Relaxed crystal structures

CuCd2AlS4 (I-4), relaxed in r2SCAN+rVV10:
{"group": "I-4", "cell": {"a": 5.588, "c": 10.894}, "sites": [["Cu", "2a", 0, 0, 0], ["Cd", "2b", 0, 0, 0.5], ["Cd", "2c", 0, 0.5, 0.25], ["Al", "2d", 0, 0.5, 0.75], ["S", "8g", 0.2109, 0.2541, 0.874]]}

Cu2B2Se3S (C2), relaxed in r2SCAN+rVV10:
{"group": "C2", "cell": {"a": 10.701, "b": 5.245, "c": 5.149, "beta": 117.77}, "sites": [["Cu", "4c", 0.1162, 0, 0.8536], ["B", "4c", 0.1215, 0.4775, 0.3821], ["Se", "2a", 0, 0.6848, 0], ["Se", "4c", 0.2496, 0.2329, 0.2922], ["S", "2b", 0, 0.2888, 0.5]]}
